Relaxed structures from a DFT study of SiMe4 adsorbed on fluorinated monoclinic ZrO2(-111), with 18.0 F per nm²

They can include metastable forms and reference structures, such as a clean host or a free molecule. Learned potentials proposed many of the starting structures, and made any amorphous part.

A slab (C4F48H12O48SiZr36), relaxed in r2SCAN+rVV10 with the first 48 atoms held:
149
Lattice="11.9703 0 0 -4.9808 11.1149 0 0 0 32" pbc="T T F"
F 9.416 1.998 5.005
F 3.769 5.708 5.004
F -1.879 9.416 5
F 6.556 1.361 5.582
F 0.907 5.067 5.582
F 7.224 8.771 5.582
F 2.499 2.95 5.812
F 8.819 6.657 5.812
F 3.168 10.36 5.813
F -0.054 2.424 5.918
F 6.268 6.127 5.92
F 0.618 9.832 5.919
F 1.662 0.015 6.116
F 7.983 3.722 6.116
F 2.332 7.427 6.116
F 10.669 0.321 6.457
F 5.018 4.027 6.457
F -0.633 7.733 6.457
Zr 9.733 2.516 6.792
Zr 4.082 6.221 6.792
Zr -1.568 9.925 6.79
O 4.276 0.652 6.855
O -1.375 4.358 6.854
O 4.945 8.062 6.856
Zr 6.382 0.217 7.083
Zr 0.731 3.923 7.081
Zr 7.05 7.628 7.082
Zr 3.832 2.529 7.253
Zr -1.818 6.235 7.253
Zr 4.502 9.94 7.253
F 8.421 0.907 7.529
F 2.77 4.612 7.528
F -2.88 8.319 7.529
Zr 0.495 0.382 7.725
Zr 6.815 4.087 7.724
Zr 1.165 7.793 7.724
F 1.828 2.098 7.913
F 8.149 5.802 7.914
F 2.499 9.507 7.915
O 5.924 2.207 7.965
O 0.273 5.912 7.965
O 6.593 9.617 7.966
O -0.662 2.122 8.224
O 5.658 5.827 8.225
O 0.008 9.533 8.225
O 8.57 3.279 8.473
O 2.92 6.984 8.473
O -2.73 10.69 8.473
O 3.852 2.967 9.197
O -1.798 6.668 9.205
O 4.521 10.373 9.197
O 6.655 0.241 9.51
O 1.004 3.95 9.514
O 7.33 7.653 9.522
O 0.224 0.286 9.84
O 6.544 3.995 9.839
O 0.893 7.698 9.841
Zr 5.558 2.02 10.124
Zr -0.094 5.726 10.133
Zr 6.224 9.431 10.128
O 4.25 0.462 10.302
Zr -0.285 2.363 10.336
O -1.398 4.167 10.318
Zr 6.038 6.068 10.34
O 4.921 7.872 10.31
Zr 0.384 9.772 10.337
Zr 8.605 3.539 10.543
Zr 2.957 7.246 10.545
Zr -2.692 10.953 10.539
O 9.719 1.737 10.557
O 4.073 5.442 10.568
O -1.581 9.146 10.566
Zr 8.419 0.18 10.747
Zr 2.772 3.882 10.747
Zr -2.876 7.582 10.761
O 1.776 1.909 11.029
O 8.102 5.609 11.037
O 2.447 9.319 11.033
O 7.316 1.958 11.365
O 1.674 5.663 11.37
O -3.979 9.366 11.383
O 4.477 2.928 11.679
O -1.173 6.637 11.706
O 5.143 10.353 11.676
O -0.262 2.603 12.404
O 6.076 6.334 12.406
O 0.417 10.046 12.402
O 2.668 0.092 12.647
O 8.978 3.772 12.657
O 3.334 7.498 12.659
O 2.402 3.685 12.895
O -3.248 7.387 12.913
F 0.848 7.527 12.945
O 3.066 11.11 12.9
F 0.177 0.096 12.968
F 6.494 3.805 12.968
Zr 1.507 1.818 13.144
Zr 7.832 5.517 13.149
Zr 2.179 9.235 13.141
F -0.085 4.958 13.34
F 6.199 8.706 13.341
F 5.551 1.278 13.363
Zr 4.49 3.359 13.625
Zr 5.153 10.781 13.627
Zr -1.135 7.069 13.656
Zr -3.708 9.387 13.746
Zr 7.595 1.982 13.797
Zr 1.96 5.675 13.79
O 9.694 1.547 14.026
O 4.071 5.245 13.985
O -1.608 8.954 13.973
Zr -1.412 3.384 14.099
Zr 4.912 7.094 14.105
Zr -0.751 10.796 14.095
F 3.299 1.864 14.433
F -2.33 5.553 14.408
F 3.956 9.293 14.433
F 0.345 2.184 14.758
F 6.666 5.879 14.763
F 0.999 9.571 14.754
F 8.384 3.472 14.973
F 0.305 6.59 15.013
F 2.792 7.143 14.981
F -2.92 10.858 14.95
F 5.831 2.942 15.068
F 6.469 10.383 15.074
F 7.991 8.256 15.245
F 7.418 0.821 15.289
F 1.838 4.492 15.276
F 4.533 0.151 15.9
F -1.085 3.905 15.887
F 5.249 7.617 15.89
H -2.159 7.448 16.155
H -0.737 8.247 16.888
C -1.535 7.518 17.053
H -1.079 6.543 17.231
H -3.947 9.849 17.342
H 7.262 6.927 17.571
H -2.434 10.466 18.014
C -3.268 9.783 18.194
C 7.843 6.85 18.493
Si -2.678 8.029 18.465
H 8.175 5.814 18.599
H -3.809 10.146 19.072
H 7.169 7.068 19.325
H -0.843 8.596 20.043
C -1.705 7.925 20.06
H -1.334 6.912 20.235
H -2.324 8.204 20.916

A slab (C4F48H12O48SiZr36), relaxed in r2SCAN+rVV10 with the first 48 atoms held:
149
Lattice="11.9703 0 0 -4.9808 11.1149 0 0 0 32" pbc="T T F"
F 9.416 1.998 5.005
F 3.769 5.708 5.004
F -1.879 9.416 5
F 6.556 1.361 5.582
F 0.907 5.067 5.582
F 7.224 8.771 5.582
F 2.499 2.95 5.812
F 8.819 6.657 5.812
F 3.168 10.36 5.813
F -0.054 2.424 5.918
F 6.268 6.127 5.92
F 0.618 9.832 5.919
F 1.662 0.015 6.116
F 7.983 3.722 6.116
F 2.332 7.427 6.116
F 10.669 0.321 6.457
F 5.018 4.027 6.457
F -0.633 7.733 6.457
Zr 9.733 2.516 6.792
Zr 4.082 6.221 6.792
Zr -1.568 9.925 6.79
O 4.276 0.652 6.855
O -1.375 4.358 6.854
O 4.945 8.062 6.856
Zr 6.382 0.217 7.083
Zr 0.731 3.923 7.081
Zr 7.05 7.628 7.082
Zr 3.832 2.529 7.253
Zr -1.818 6.235 7.253
Zr 4.502 9.94 7.253
F 8.421 0.907 7.529
F 2.77 4.612 7.528
F -2.88 8.319 7.529
Zr 0.495 0.382 7.725
Zr 6.815 4.087 7.724
Zr 1.165 7.793 7.724
F 1.828 2.098 7.913
F 8.149 5.802 7.914
F 2.499 9.507 7.915
O 5.924 2.207 7.965
O 0.273 5.912 7.965
O 6.593 9.617 7.966
O -0.662 2.122 8.224
O 5.658 5.827 8.225
O 0.008 9.533 8.225
O 8.57 3.279 8.473
O 2.92 6.984 8.473
O -2.73 10.69 8.473
O 3.851 2.963 9.197
O -1.798 6.672 9.197
O 4.522 10.373 9.205
O 6.66 0.243 9.522
O 1.003 3.945 9.51
O 7.324 7.654 9.515
O 0.223 0.288 9.841
O 6.544 3.99 9.84
O 0.893 7.7 9.839
Zr 5.554 2.021 10.128
Zr -0.093 5.724 10.124
Zr 6.226 9.43 10.134
O 4.251 0.462 10.31
Zr -0.285 2.362 10.337
O -1.401 4.166 10.302
Zr 6.035 6.067 10.335
O 4.922 7.872 10.318
Zr 0.388 9.773 10.34
Zr 8.609 3.542 10.539
Zr 2.955 7.244 10.543
Zr -2.693 10.951 10.545
O 9.72 1.735 10.566
O 4.068 5.441 10.557
O -1.577 9.147 10.568
Zr 2.768 3.885 10.747
Zr -2.878 7.587 10.747
Zr 8.425 0.171 10.762
O 1.778 1.909 11.032
O 8.096 5.613 11.029
O 2.452 9.313 11.037
O 7.322 1.956 11.383
O 1.666 5.663 11.365
O -3.976 9.368 11.37
O 4.474 2.943 11.676
O -1.174 6.632 11.68
O 5.146 10.34 11.706
O -0.253 2.636 12.402
O 6.057 6.308 12.404
O 0.427 10.04 12.406
O 2.664 0.087 12.66
O 8.984 3.794 12.651
O 3.326 7.475 12.657
F 0.178 0.117 12.942
O 2.397 3.7 12.9
O -3.248 7.39 12.894
O 3.072 11.092 12.913
F 6.496 3.802 12.97
F 0.842 7.509 12.968
Zr 1.509 1.825 13.141
Zr 7.827 5.524 13.143
Zr 2.182 9.222 13.148
F 5.529 1.297 13.34
F 6.236 8.663 13.343
F -0.101 4.983 13.363
Zr 4.483 3.37 13.628
Zr -1.161 7.063 13.625
Zr 7.594 1.977 13.745
Zr 5.187 10.772 13.657
Zr 1.944 5.686 13.797
Zr -3.688 9.381 13.788
O 9.695 1.542 13.975
O 4.043 5.251 14.026
O -1.578 8.949 13.982
Zr -1.421 3.385 14.098
Zr 4.908 7.088 14.098
Zr -0.737 10.799 14.105
F 3.286 1.883 14.433
F -2.353 5.568 14.433
F 3.991 9.253 14.404
F 0.33 2.159 14.754
F 6.665 5.89 14.758
F 1.014 9.581 14.761
F 8.385 3.439 14.959
F 2.734 7.176 14.974
F 6.633 10.3 15.011
F -2.853 10.845 14.983
F 5.799 2.973 15.074
F 0.182 6.647 15.068
F 7.318 0.843 15.242
F 1.768 4.525 15.289
F 8.16 8.198 15.275
F 4.583 0.21 15.888
F -1.111 3.861 15.899
F 5.234 7.608 15.888
H 9.148 0.05 16.122
H 10.533 0.726 17.018
H 5.187 10.108 17.124
C 4.746 11.104 17.051
H 7.254 2.204 17.439
H 1.568 10.371 17.367
C 7.869 2.066 18.331
H 8.688 2.789 18.289
H 2.496 9.175 18.283
C 2.125 10.203 18.292
Si 8.508 0.314 18.453
H 1.419 10.293 19.121
H 7.252 2.316 19.198
C 9.413 0.071 20.073
H 10.254 0.762 20.165
H 4.824 10.17 20.16
H 8.748 0.244 20.922

A slab (C4F48H12O48SiZr36), relaxed in r2SCAN+rVV10 with the first 48 atoms held:
149
Lattice="11.9703 0 0 -4.9808 11.1149 0 0 0 32" pbc="T T F"
F 9.416 1.998 5.005
F 3.769 5.708 5.004
F -1.879 9.416 5
F 6.556 1.361 5.582
F 0.907 5.067 5.582
F 7.224 8.771 5.582
F 2.499 2.95 5.812
F 8.819 6.657 5.812
F 3.168 10.36 5.813
F -0.054 2.424 5.918
F 6.268 6.127 5.92
F 0.618 9.832 5.919
F 1.662 0.015 6.116
F 7.983 3.722 6.116
F 2.332 7.427 6.116
F 10.669 0.321 6.457
F 5.018 4.027 6.457
F -0.633 7.733 6.457
Zr 9.733 2.516 6.792
Zr 4.082 6.221 6.792
Zr -1.568 9.925 6.79
O 4.276 0.652 6.855
O -1.375 4.358 6.854
O 4.945 8.062 6.856
Zr 6.382 0.217 7.083
Zr 0.731 3.923 7.081
Zr 7.05 7.628 7.082
Zr 3.832 2.529 7.253
Zr -1.818 6.235 7.253
Zr 4.502 9.94 7.253
F 8.421 0.907 7.529
F 2.77 4.612 7.528
F -2.88 8.319 7.529
Zr 0.495 0.382 7.725
Zr 6.815 4.087 7.724
Zr 1.165 7.793 7.724
F 1.828 2.098 7.913
F 8.149 5.802 7.914
F 2.499 9.507 7.915
O 5.924 2.207 7.965
O 0.273 5.912 7.965
O 6.593 9.617 7.966
O -0.662 2.122 8.224
O 5.658 5.827 8.225
O 0.008 9.533 8.225
O 8.57 3.279 8.473
O 2.92 6.984 8.473
O -2.73 10.69 8.473
O 3.849 2.964 9.2
O -1.797 6.672 9.196
O 4.522 10.371 9.205
O 6.66 0.247 9.527
O 1.007 3.948 9.518
O 7.326 7.65 9.514
O 0.222 0.288 9.841
O 6.547 3.991 9.841
O 0.893 7.7 9.84
Zr 5.541 2.03 10.142
Zr -0.088 5.725 10.125
Zr 6.231 9.428 10.133
O 4.247 0.463 10.307
Zr -0.283 2.364 10.337
O -1.403 4.168 10.299
Zr 6.033 6.065 10.333
O 4.926 7.871 10.318
Zr 0.389 9.778 10.345
Zr 8.613 3.543 10.53
O 4.065 5.446 10.548
Zr 2.954 7.247 10.544
Zr -2.693 10.95 10.546
O 9.716 1.733 10.566
O -1.572 9.146 10.577
Zr -2.876 7.583 10.746
Zr 8.427 0.162 10.754
Zr 2.781 3.884 10.762
O 1.778 1.908 11.03
O 8.097 5.609 11.034
O 2.448 9.316 11.039
O 7.319 1.957 11.392
O 1.667 5.668 11.377
O -3.974 9.363 11.366
O 4.487 2.953 11.692
O -1.178 6.626 11.677
O 5.15 10.332 11.704
O -0.258 2.645 12.397
O 6.047 6.275 12.404
O 0.447 10.092 12.411
O 3.328 7.491 12.645
O 2.656 0.083 12.661
O 8.963 3.77 12.651
F 0.179 0.115 12.937
O 2.383 3.7 12.909
O -3.253 7.383 12.894
O 3.09 11.086 12.919
F 0.824 7.534 12.955
Zr 1.5 1.825 13.132
F 6.486 3.772 13.113
Zr 7.813 5.516 13.145
Zr 2.179 9.221 13.159
F 6.246 8.65 13.337
F 5.533 1.364 13.433
F -0.113 4.986 13.361
Zr -1.175 7.065 13.622
Zr 7.661 1.971 13.668
Zr 4.44 3.385 13.693
Zr 5.202 10.76 13.655
Zr 1.928 5.707 13.787
Zr -3.672 9.379 13.781
O 9.73 1.537 13.952
O 4.006 5.292 14.016
O -1.56 8.959 13.953
Zr -1.416 3.393 14.112
Zr 4.9 7.098 14.099
Zr -0.734 10.82 14.117
F 3.242 1.86 14.437
F -2.359 5.554 14.426
F 4.002 9.249 14.402
F 0.325 2.168 14.753
F 6.674 5.94 14.761
F 1.023 9.614 14.77
F 2.68 7.237 14.941
F 8.393 3.419 14.956
F 6.65 10.279 15.005
F -2.845 10.823 14.993
F 0.165 6.655 15.062
F 7.282 0.964 15.234
F 5.504 3.138 15.287
F 1.759 4.547 15.284
F 8.2 8.196 15.273
F 4.559 0.194 15.912
F -1.109 3.863 15.914
F 5.181 7.585 15.906
H 9.076 0.068 16.066
H 10.533 0.737 16.86
C 9.706 0.03 16.962
H 5.135 10.14 17.067
H 7.359 2.388 17.396
H 1.541 10.583 17.457
H 8.874 2.925 18.131
C 8.022 2.249 18.252
Si 8.575 0.472 18.41
H 2.448 9.384 18.391
C 2.129 10.429 18.364
H 7.477 2.564 19.145
H 1.466 10.594 19.217
C 9.555 0.239 19.986
H 10.431 0.892 20.01
H 4.924 10.324 20.089
H 8.946 0.472 20.862

A slab (C4F48H12O48SiZr36), relaxed in r2SCAN+rVV10 with the first 48 atoms held:
149
Lattice="11.9703 0 0 -4.9808 11.1149 0 0 0 32" pbc="T T F"
F 9.416 1.998 5.005
F 3.769 5.708 5.004
F -1.879 9.416 5
F 6.556 1.361 5.582
F 0.907 5.067 5.582
F 7.224 8.771 5.582
F 2.499 2.95 5.812
F 8.819 6.657 5.812
F 3.168 10.36 5.813
F -0.054 2.424 5.918
F 6.268 6.127 5.92
F 0.618 9.832 5.919
F 1.662 0.015 6.116
F 7.983 3.722 6.116
F 2.332 7.427 6.116
F 10.669 0.321 6.457
F 5.018 4.027 6.457
F -0.633 7.733 6.457
Zr 9.733 2.516 6.792
Zr 4.082 6.221 6.792
Zr -1.568 9.925 6.79
O 4.276 0.652 6.855
O -1.375 4.358 6.854
O 4.945 8.062 6.856
Zr 6.382 0.217 7.083
Zr 0.731 3.923 7.081
Zr 7.05 7.628 7.082
Zr 3.832 2.529 7.253
Zr -1.818 6.235 7.253
Zr 4.502 9.94 7.253
F 8.421 0.907 7.529
F 2.77 4.612 7.528
F -2.88 8.319 7.529
Zr 0.495 0.382 7.725
Zr 6.815 4.087 7.724
Zr 1.165 7.793 7.724
F 1.828 2.098 7.913
F 8.149 5.802 7.914
F 2.499 9.507 7.915
O 5.924 2.207 7.965
O 0.273 5.912 7.965
O 6.593 9.617 7.966
O -0.662 2.122 8.224
O 5.658 5.827 8.225
O 0.008 9.533 8.225
O 8.57 3.279 8.473
O 2.92 6.984 8.473
O -2.73 10.69 8.473
O 3.852 2.967 9.197
O -1.798 6.668 9.205
O 4.521 10.373 9.197
O 6.655 0.241 9.51
O 1.004 3.95 9.514
O 7.33 7.653 9.522
O 0.224 0.286 9.84
O 6.544 3.995 9.839
O 0.892 7.698 9.841
Zr 5.558 2.02 10.124
Zr -0.094 5.726 10.133
Zr 6.224 9.431 10.128
O 4.25 0.462 10.302
Zr -0.285 2.363 10.335
O -1.398 4.167 10.318
Zr 6.038 6.068 10.34
O 4.921 7.872 10.31
Zr 0.385 9.772 10.337
Zr 8.605 3.54 10.543
Zr 2.957 7.246 10.545
Zr -2.691 10.953 10.539
O 9.719 1.737 10.557
O 4.074 5.442 10.568
O -1.581 9.146 10.566
Zr 8.419 0.18 10.747
Zr 2.772 3.882 10.747
Zr -2.875 7.582 10.761
O 1.776 1.909 11.029
O 8.102 5.609 11.037
O 2.447 9.32 11.032
O 7.316 1.959 11.365
O 1.674 5.663 11.37
O -3.978 9.366 11.383
O 4.477 2.928 11.68
O -1.173 6.636 11.706
O 5.144 10.353 11.676
O -0.262 2.603 12.404
O 6.077 6.335 12.406
O 0.417 10.046 12.402
O 2.667 0.091 12.648
O 8.978 3.772 12.657
O 3.334 7.498 12.659
O 2.402 3.685 12.894
O -3.248 7.388 12.913
F 0.848 7.527 12.944
O 3.066 11.11 12.9
F 0.177 0.097 12.969
F 6.493 3.805 12.968
Zr 1.507 1.818 13.144
Zr 7.832 5.518 13.149
Zr 2.179 9.235 13.141
F -0.085 4.959 13.341
F 6.199 8.707 13.341
F 5.551 1.279 13.363
Zr 4.49 3.359 13.625
Zr 5.153 10.781 13.628
Zr -1.134 7.069 13.656
Zr -3.707 9.388 13.745
Zr 7.595 1.982 13.797
Zr 1.961 5.675 13.789
O 9.694 1.547 14.026
O 4.072 5.245 13.984
O -1.607 8.954 13.973
Zr -1.411 3.384 14.099
Zr 4.913 7.095 14.105
Zr -0.751 10.796 14.096
F 3.299 1.864 14.433
F -2.329 5.552 14.407
F 3.956 9.293 14.433
F 0.345 2.185 14.758
F 6.666 5.88 14.763
F 0.999 9.57 14.754
F 8.385 3.473 14.973
F 0.308 6.592 15.011
F 2.794 7.142 14.982
F -2.918 10.856 14.952
F 5.832 2.943 15.068
F 6.468 10.384 15.075
F 7.991 8.257 15.245
F 7.418 0.821 15.289
F 1.839 4.493 15.275
F 4.535 0.152 15.901
F -1.084 3.905 15.888
F 5.25 7.62 15.889
H -2.149 7.468 16.142
H -0.725 8.205 16.93
C -1.539 7.486 17.052
H -1.106 6.495 17.198
H -3.935 9.817 17.362
H 7.246 6.895 17.508
H -2.434 10.406 18.084
C -3.276 9.724 18.228
C 7.816 6.787 18.434
H 8.144 5.747 18.511
Si -2.7 7.96 18.461
H -3.833 10.068 19.103
H 7.132 6.98 19.264
C -1.755 7.803 20.068
H -0.9 8.483 20.094
H -1.377 6.788 20.208
H -2.392 8.04 20.922
